Bi2Ge2Se7 (C2/m)

This crystal was modelled from Bi2Ge2O7 (C2/m; itself a constructed crystal) by replacing O by Se.

Method
The geometry is from r2SCAN (VASP, 520 eV cutoff) under symmetry constraints. Single-point runs followed with the hybrid HSE06 (VASP). Values from PBEsol (VASP) follow a separate relaxation.

Computing times, on virtual CPUs of a shared Intel Xeon server
Method | k-points | One run
r2SCAN (VASP) | 5×5×5 | 3.3 min on 6 CPUs
PBEsol (VASP) | 5×5×5 | 4.1 min on 2 CPUs
LAK (VASP) | 5×5×5 | 14 min on 1 CPU
mTASK (VASP) | 5×5×5 | 41 min on 2 CPUs
HSE06 (VASP) | 3×3×3 | 15 min on 16 CPUs
One run is the wall time to compute the 11-atom cell from scratch, at fixed geometry with those k-points, plus any analysis of its bands, orbitals and charges, which differs between methods.

A machine-learned potential finds that this structure, once disturbed, distorts and gains at least 82 meV per atom. Spin-orbit coupling is left out of the properties listed below, though the crystal holds Bi. Optical values are for the mean permittivity over polarisations, from direct transitions, broadened by 0.1 eV or more, and lack excitons, local fields and phonons. They have a k-mesh of their own (8×8×8), which can leave them a few per cent off. The onset of absorption is not the band gap. In tests on known crystals, it was typically 23% too low in PBEsol and 8% too low in r2SCAN.

Structure
The crystal is monoclinic (C2/m). Its primitive cell in fractional coordinates:
a, b, c = 7.394, 7.394, 6.329 Å; α, β, γ = 96.7°, 96.7°, 99.54°
Se 0 0 0.5
Se 0.4061 0.4061 0.7378
Se 0.5939 0.5939 0.2622
Se 0.0829 0.4451 0.2435
Se 0.9171 0.5549 0.7565
Se 0.5549 0.9171 0.7565
Se 0.4451 0.0829 0.2435
Ge 0.2335 0.2335 0.4135
Ge 0.7665 0.7665 0.5865
Bi 0.7008 0.2992 0
Bi 0.2992 0.7008 0

Properties
Property | Method and value
Band gap (eV) | r2SCAN gives 0.08, HSE06 gives 0.40, PBEsol gives 0.00
Formation energy (eV/atom) | r2SCAN gives −0.135, PBEsol gives −0.075
Volume per atom (Å³) | r2SCAN gives 30.51, PBEsol gives 29.51
Onset of strong absorption (10 per μm), in eV | r2SCAN gives 0.84
Reflectance at 589 nm (%) | r2SCAN gives 38.6, PBEsol gives 42.8

mTASK in the program VASP disagrees on the onset of strong absorption (10 per μm), giving 1.22 eV.

Stability
At 0 K, the machine-learned potential MACE-MPA-0 finds it unstable, with imaginary vibration at the zone centre (down to 97i cm⁻¹).